Relaxed structures from a DFT study of SiFN(CH3)2 adsorbed on Co/Si-terminated CoSi(100)

They can include metastable forms and reference structures, such as a clean host or a free molecule. Learned potentials proposed many of the starting structures, and made any amorphous part.

A slab (C2Co48FH6NSi49), relaxed in rev-vdW-DF2 with the first 48 atoms held:
107
Lattice="12.4992 0 0 -3.1248 9.3744 0 0 0 25" pbc="T T F"
Co 0 2.219 6
Co 6.25 2.219 6
Co 3.125 5.344 6
Co 9.374 5.344 6
Co 0 8.469 6
Co 6.25 8.469 6
Si 0.983 0 6.055
Si 7.232 0 6.055
Si 4.107 3.125 6.055
Si 10.357 3.125 6.055
Si 0.983 6.25 6.055
Si 7.232 6.25 6.055
Si 4.687 0.58 6.874
Si 10.937 0.58 6.874
Co 2.468 1.562 6.929
Co 8.718 1.562 6.929
Si 1.562 3.704 6.874
Si 7.812 3.704 6.874
Co -0.657 4.687 6.929
Co 5.593 4.687 6.929
Si -1.562 6.829 6.874
Si 4.687 6.829 6.874
Co 2.468 7.812 6.929
Co 8.718 7.812 6.929
Co 4.687 2.468 8.21
Co 10.937 2.468 8.21
Co 1.562 5.593 8.21
Co 7.812 5.593 8.21
Co -1.562 8.718 8.21
Co 4.687 8.718 8.21
Si 0.58 1.562 8.264
Si 6.829 1.562 8.264
Si 3.704 4.687 8.264
Si 9.954 4.687 8.264
Si 0.58 7.812 8.264
Si 6.829 7.812 8.264
Co 5.344 0 9.139
Co 11.594 0 9.139
Si 3.125 0.983 9.084
Si 9.374 0.983 9.084
Co 2.219 3.125 9.139
Co 8.469 3.125 9.139
Si 0 4.107 9.084
Si 6.25 4.107 9.084
Co -0.906 6.25 9.139
Co 5.344 6.25 9.139
Si 3.125 7.232 9.084
Si 9.374 7.232 9.084
Co 0.017 2.212 10.423
Co 6.257 2.214 10.421
Co 3.131 5.341 10.428
Co 9.386 5.341 10.424
Co 0.012 8.485 10.437
Co 6.262 8.457 10.424
Si 0.989 0.004 10.506
Si 4.109 3.126 10.491
Si 10.351 3.115 10.476
Si 7.238 6.247 10.498
Si 0.982 6.265 10.482
Si 4.104 9.372 10.491
Si 10.95 0.534 11.299
Si 4.688 0.587 11.311
Co 8.727 1.527 11.307
Si 1.572 3.715 11.306
Si 7.82 3.692 11.298
Co -0.646 4.673 11.285
Co 5.624 4.66 11.302
Si -1.537 6.812 11.324
Si 4.692 6.82 11.299
Co 2.475 7.793 11.315
Co 8.756 7.765 11.332
Co 2.465 1.589 11.367
Co 10.938 2.425 12.573
Co 4.726 2.499 12.621
Co 1.651 5.636 12.648
Co 7.875 5.609 12.621
Co -1.523 8.722 12.63
Co 4.738 8.739 12.604
Si 6.857 1.55 12.846
Si 3.751 4.653 12.789
Si 9.983 4.68 12.847
Si 0.592 7.847 12.836
Si 6.861 7.785 12.845
Si 0.623 1.505 12.869
Si -0.065 3.928 13.334
Co 8.47 3.068 13.389
Co 5.336 6.194 13.397
Co 2.199 9.346 13.413
Co 8.473 9.29 13.417
Si 9.457 0.916 13.473
Si 3.199 1 13.527
Si 6.353 4.07 13.472
Co -0.795 6.105 13.497
Si 3.236 7.216 13.467
Si 9.518 7.163 13.518
Co 2.131 3.148 13.561
Si 1.075 5.493 14.829
N 1.906 3.946 15.47
H 3.828 4.87 15.568
H 0.091 2.902 15.893
F 1.407 6.524 16.052
C 3.191 4.203 16.166
H 3.723 3.25 16.308
C 1.068 3.096 16.356
H 1.574 2.132 16.518
H 3.011 4.676 17.146
H 0.913 3.591 17.331

A slab (C2Co48FH6NSi49), relaxed in rev-vdW-DF2 with the first 48 atoms held:
107
Lattice="12.4992 0 0 -3.1248 9.3744 0 0 0 25" pbc="T T F"
Co 0 2.219 6
Co 6.25 2.219 6
Co 3.125 5.344 6
Co 9.374 5.344 6
Co 0 8.469 6
Co 6.25 8.469 6
Si 0.983 0 6.055
Si 7.232 0 6.055
Si 4.107 3.125 6.055
Si 10.357 3.125 6.055
Si 0.983 6.25 6.055
Si 7.232 6.25 6.055
Si 4.687 0.58 6.874
Si 10.937 0.58 6.874
Co 2.468 1.562 6.929
Co 8.718 1.562 6.929
Si 1.562 3.704 6.874
Si 7.812 3.704 6.874
Co -0.657 4.687 6.929
Co 5.593 4.687 6.929
Si -1.562 6.829 6.874
Si 4.687 6.829 6.874
Co 2.468 7.812 6.929
Co 8.718 7.812 6.929
Co 4.687 2.468 8.21
Co 10.937 2.468 8.21
Co 1.562 5.593 8.21
Co 7.812 5.593 8.21
Co -1.562 8.718 8.21
Co 4.687 8.718 8.21
Si 0.58 1.562 8.264
Si 6.829 1.562 8.264
Si 3.704 4.687 8.264
Si 9.954 4.687 8.264
Si 0.58 7.812 8.264
Si 6.829 7.812 8.264
Co 5.344 0 9.139
Co 11.594 0 9.139
Si 3.125 0.983 9.084
Si 9.374 0.983 9.084
Co 2.219 3.125 9.139
Co 8.469 3.125 9.139
Si 0 4.107 9.084
Si 6.25 4.107 9.084
Co -0.906 6.25 9.139
Co 5.344 6.25 9.139
Si 3.125 7.232 9.084
Si 9.374 7.232 9.084
Co 0.015 2.212 10.43
Co 6.243 2.215 10.444
Co 3.135 5.34 10.431
Co 9.381 5.344 10.42
Co 0.014 8.478 10.422
Co 6.268 8.463 10.421
Si 0.984 0.001 10.494
Si 4.1 3.113 10.524
Si 10.358 3.126 10.484
Si 0.984 6.258 10.493
Si 7.228 6.251 10.496
Si 4.11 9.367 10.489
Si 4.705 0.579 11.303
Si 10.943 0.568 11.306
Co 2.496 1.538 11.328
Co 8.748 1.536 11.292
Si 1.56 3.715 11.289
Si 7.816 3.7 11.297
Co 5.601 4.642 11.334
Co -0.65 4.671 11.291
Si -1.557 6.821 11.297
Si 4.69 6.806 11.31
Co 2.482 7.792 11.317
Co 8.739 7.791 11.311
Co 10.971 2.5 12.601
Co 1.611 5.64 12.615
Co 7.857 5.615 12.607
Co -1.527 8.726 12.613
Co 4.754 8.719 12.592
Si 6.93 1.528 12.801
Si 0.581 1.561 12.819
Co 4.708 2.426 12.779
Si 9.985 4.684 12.847
Si 6.872 7.797 12.848
Si 3.735 4.684 12.876
Si 0.635 7.814 12.885
Co 2.174 3.114 13.357
Co 8.466 3.079 13.396
Si 0.076 4.097 13.436
Co -0.913 6.213 13.398
Co 5.346 6.197 13.41
Co 2.316 9.312 13.41
Co 8.461 9.329 13.421
Si 3.067 0.868 13.5
Si 9.47 0.953 13.48
Si 6.351 4.068 13.49
Si 3.234 7.208 13.519
Si 9.461 7.193 13.473
Si 5.025 1.455 14.88
N 3.261 1.066 15.449
H 2.59 3.095 15.402
H 0.6 8.415 15.865
C 2.463 2.174 16.018
H 1.399 1.899 16.057
F 5.661 2.154 16.199
H -1.081 8.902 16.254
C -0.026 9.219 16.273
H 2.821 2.417 17.032
H 3.403 0.054 17.311

A slab (C2Co48FH6NSi49), relaxed in rev-vdW-DF2 with the first 48 atoms held:
107
Lattice="12.4992 0 0 -3.1248 9.3744 0 0 0 25" pbc="T T F"
Co 0 2.219 6
Co 6.25 2.219 6
Co 3.125 5.344 6
Co 9.374 5.344 6
Co 0 8.469 6
Co 6.25 8.469 6
Si 0.983 0 6.055
Si 7.232 0 6.055
Si 4.107 3.125 6.055
Si 10.357 3.125 6.055
Si 0.983 6.25 6.055
Si 7.232 6.25 6.055
Si 4.687 0.58 6.874
Si 10.937 0.58 6.874
Co 2.468 1.562 6.929
Co 8.718 1.562 6.929
Si 1.562 3.704 6.874
Si 7.812 3.704 6.874
Co -0.657 4.687 6.929
Co 5.593 4.687 6.929
Si -1.562 6.829 6.874
Si 4.687 6.829 6.874
Co 2.468 7.812 6.929
Co 8.718 7.812 6.929
Co 4.687 2.468 8.21
Co 10.937 2.468 8.21
Co 1.562 5.593 8.21
Co 7.812 5.593 8.21
Co -1.562 8.718 8.21
Co 4.687 8.718 8.21
Si 0.58 1.562 8.264
Si 6.829 1.562 8.264
Si 3.704 4.687 8.264
Si 9.954 4.687 8.264
Si 0.58 7.812 8.264
Si 6.829 7.812 8.264
Co 5.344 0 9.139
Co 11.594 0 9.139
Si 3.125 0.983 9.084
Si 9.374 0.983 9.084
Co 2.219 3.125 9.139
Co 8.469 3.125 9.139
Si 0 4.107 9.084
Si 6.25 4.107 9.084
Co -0.906 6.25 9.139
Co 5.344 6.25 9.139
Si 3.125 7.232 9.084
Si 9.374 7.232 9.084
Co 0.008 2.213 10.419
Co 6.264 2.215 10.423
Co 3.14 5.343 10.421
Co 9.386 5.341 10.428
Co 0.012 8.476 10.431
Co 6.261 8.467 10.426
Si 4.109 3.13 10.491
Si 10.357 3.121 10.494
Si 0.985 6.25 10.487
Si 7.232 6.249 10.494
Si -2.14 9.373 10.498
Si 4.11 9.373 10.495
Si 4.702 0.565 11.303
Si 10.942 0.571 11.303
Co 8.739 1.536 11.316
Co 2.477 1.556 11.344
Si 1.573 3.702 11.294
Si 7.816 3.693 11.306
Co -0.643 4.663 11.306
Co 5.608 4.663 11.309
Si -1.557 6.818 11.309
Si 4.693 6.818 11.305
Co 2.485 7.782 11.312
Co 8.736 7.785 11.313
Co 4.736 2.481 12.593
Co 10.992 2.496 12.62
Co 1.603 5.597 12.597
Co 7.855 5.613 12.611
Co -1.512 8.732 12.621
Co 4.731 8.737 12.614
Si 0.605 1.534 12.819
Si 6.857 1.544 12.845
Si 9.977 4.671 12.838
Si 0.617 7.776 12.844
Si 3.729 4.657 12.866
Si 6.858 7.795 12.851
Co 8.46 3.072 13.413
Co -0.908 6.185 13.424
Co 5.33 6.196 13.408
Co 2.213 9.316 13.413
Co 8.464 9.325 13.405
Si 3.234 0.923 13.489
Si 9.476 0.946 13.478
Co 2.229 3.027 13.488
Si 0.095 4.069 13.459
Si 6.34 4.071 13.473
Si 3.22 7.186 13.473
Si 9.47 7.195 13.48
H -0.011 1.685 15.579
Si 2.513 2.841 15.584
F 3.853 3.34 16.349
C 0.274 1.611 16.638
H 0.254 0.545 16.926
N 1.6 2.178 16.861
H -0.485 2.147 17.234
C 2.026 2.107 18.255
H 3.024 2.54 18.377
H 2.05 1.056 18.592
H 1.319 2.654 18.902

A slab (C2Co48FH6NSi49), relaxed in rev-vdW-DF2 with the first 48 atoms held:
107
Lattice="12.4992 0 0 -3.1248 9.3744 0 0 0 25" pbc="T T F"
Co 0 2.219 6
Co 6.25 2.219 6
Co 3.125 5.344 6
Co 9.374 5.344 6
Co 0 8.469 6
Co 6.25 8.469 6
Si 0.983 0 6.055
Si 7.232 0 6.055
Si 4.107 3.125 6.055
Si 10.357 3.125 6.055
Si 0.983 6.25 6.055
Si 7.232 6.25 6.055
Si 4.687 0.58 6.874
Si 10.937 0.58 6.874
Co 2.468 1.562 6.929
Co 8.718 1.562 6.929
Si 1.562 3.704 6.874
Si 7.812 3.704 6.874
Co -0.657 4.687 6.929
Co 5.593 4.687 6.929
Si -1.562 6.829 6.874
Si 4.687 6.829 6.874
Co 2.468 7.812 6.929
Co 8.718 7.812 6.929
Co 4.687 2.468 8.21
Co 10.937 2.468 8.21
Co 1.562 5.593 8.21
Co 7.812 5.593 8.21
Co -1.562 8.718 8.21
Co 4.687 8.718 8.21
Si 0.58 1.562 8.264
Si 6.829 1.562 8.264
Si 3.704 4.687 8.264
Si 9.954 4.687 8.264
Si 0.58 7.812 8.264
Si 6.829 7.812 8.264
Co 5.344 0 9.139
Co 11.594 0 9.139
Si 3.125 0.983 9.084
Si 9.374 0.983 9.084
Co 2.219 3.125 9.139
Co 8.469 3.125 9.139
Si 0 4.107 9.084
Si 6.25 4.107 9.084
Co -0.906 6.25 9.139
Co 5.344 6.25 9.139
Si 3.125 7.232 9.084
Si 9.374 7.232 9.084
Co 0.006 2.212 10.427
Co 6.262 2.215 10.418
Co 3.133 5.347 10.423
Co 9.391 5.343 10.425
Co 0.016 8.471 10.426
Co 6.263 8.473 10.425
Si 7.236 0.004 10.483
Si 4.104 3.125 10.479
Si 10.353 3.115 10.505
Si 0.978 6.254 10.498
Si 7.241 6.257 10.488
Si -2.139 9.373 10.499
Si 4.703 0.565 11.33
Si 10.936 0.569 11.323
Co 2.489 1.53 11.316
Si 1.564 3.683 11.305
Si 7.825 3.713 11.287
Co -0.646 4.656 11.315
Co 5.606 4.668 11.288
Si -1.545 6.824 11.305
Si 4.699 6.803 11.28
Co 2.468 7.813 11.334
Co 8.752 7.792 11.307
Co 8.744 1.522 11.366
Co 4.72 2.5 12.587
Co 10.977 2.487 12.628
Co 1.59 5.588 12.604
Co 7.863 5.638 12.607
Co -1.483 8.746 12.627
Co 4.747 8.657 12.605
Si 6.836 1.601 12.711
Si 0.605 1.548 12.838
Si 6.889 7.803 12.826
Si 3.742 4.651 12.857
Si 9.986 4.683 12.86
Si 0.647 7.815 12.907
Co 2.215 3.061 13.417
Co 8.425 3.126 13.388
Si 6.327 4.106 13.441
Co -0.897 6.208 13.398
Co 5.33 6.204 13.404
Si 3.181 7.104 13.409
Co 8.47 9.324 13.417
Si 3.248 0.956 13.482
Si 0.085 4.057 13.479
Si 9.488 7.209 13.474
Co 2.322 9.318 13.545
Si 9.473 1.019 13.658
Si 4.645 9.104 14.789
N 6.157 0.179 15.513
H 6.527 2.274 15.516
F 5.26 8.122 15.937
C 6.015 1.519 16.122
H 2.603 7.537 16.079
H 4.947 1.784 16.186
C 2.461 8.558 16.456
H 1.38 8.745 16.551
H 6.452 1.524 17.136
H 2.936 8.644 17.447

A slab (C2Co48FH6NSi49), relaxed in rev-vdW-DF2 with the first 48 atoms held:
107
Lattice="12.4992 0 0 -3.1248 9.3744 0 0 0 25" pbc="T T F"
Co 0 2.219 6
Co 6.25 2.219 6
Co 3.125 5.344 6
Co 9.374 5.344 6
Co 0 8.469 6
Co 6.25 8.469 6
Si 0.983 0 6.055
Si 7.232 0 6.055
Si 4.107 3.125 6.055
Si 10.357 3.125 6.055
Si 0.983 6.25 6.055
Si 7.232 6.25 6.055
Si 4.687 0.58 6.874
Si 10.937 0.58 6.874
Co 2.468 1.562 6.929
Co 8.718 1.562 6.929
Si 1.562 3.704 6.874
Si 7.812 3.704 6.874
Co -0.657 4.687 6.929
Co 5.593 4.687 6.929
Si -1.562 6.829 6.874
Si 4.687 6.829 6.874
Co 2.468 7.812 6.929
Co 8.718 7.812 6.929
Co 4.687 2.468 8.21
Co 10.937 2.468 8.21
Co 1.562 5.593 8.21
Co 7.812 5.593 8.21
Co -1.562 8.718 8.21
Co 4.687 8.718 8.21
Si 0.58 1.562 8.264
Si 6.829 1.562 8.264
Si 3.704 4.687 8.264
Si 9.954 4.687 8.264
Si 0.58 7.812 8.264
Si 6.829 7.812 8.264
Co 5.344 0 9.139
Co 11.594 0 9.139
Si 3.125 0.983 9.084
Si 9.374 0.983 9.084
Co 2.219 3.125 9.139
Co 8.469 3.125 9.139
Si 0 4.107 9.084
Si 6.25 4.107 9.084
Co -0.906 6.25 9.139
Co 5.344 6.25 9.139
Si 3.125 7.232 9.084
Si 9.374 7.232 9.084
Co 0.007 2.213 10.424
Co 6.265 2.24 10.434
Co 3.137 5.337 10.42
Co 9.393 5.331 10.419
Co 0.015 8.468 10.425
Co 6.249 8.469 10.425
Si 0.986 0.004 10.49
Si 7.228 0.025 10.474
Si 4.11 3.139 10.509
Si 10.352 3.109 10.509
Si 0.981 6.239 10.488
Si 7.24 6.241 10.479
Si 4.693 0.582 11.302
Si 10.93 0.568 11.312
Co 2.49 1.536 11.31
Si 1.572 3.683 11.301
Si 7.829 3.697 11.318
Co -0.638 4.648 11.313
Si -1.542 6.811 11.295
Si 4.688 6.807 11.302
Co 2.467 7.793 11.286
Co 8.759 7.778 11.283
Co 8.738 1.521 11.378
Co 5.597 4.705 11.364
Co 4.737 2.501 12.627
Co 10.988 2.47 12.631
Co 1.605 5.588 12.605
Co 7.878 5.622 12.593
Co -1.503 8.74 12.603
Co 4.685 8.676 12.593
Si 6.877 7.797 12.707
Si 6.854 1.596 12.815
Si 0.614 7.808 12.848
Si 0.615 1.539 12.853
Si 3.77 4.678 12.919
Si 9.996 4.663 12.854
Co 2.223 3.073 13.402
Co 8.453 3.108 13.429
Co -0.891 6.192 13.393
Si 3.119 7.155 13.393
Si 9.5 7.178 13.439
Co 2.23 9.332 13.406
Co 8.483 9.29 13.382
Si 3.23 0.951 13.473
Si 0.096 4.049 13.477
Si 6.346 4.13 13.52
Co 5.361 6.263 13.561
Si 9.519 0.988 13.697
Si 4.956 8.755 14.788
N 5.48 7.136 15.485
H 7.56 7.598 15.5
H 3.485 6.574 16.013
F 3.986 9.338 15.962
C 6.812 7.103 16.134
H 7.118 6.056 16.285
C 4.502 6.534 16.428
H 4.771 5.478 16.586
H 6.776 7.618 17.11
H 4.511 7.065 17.394
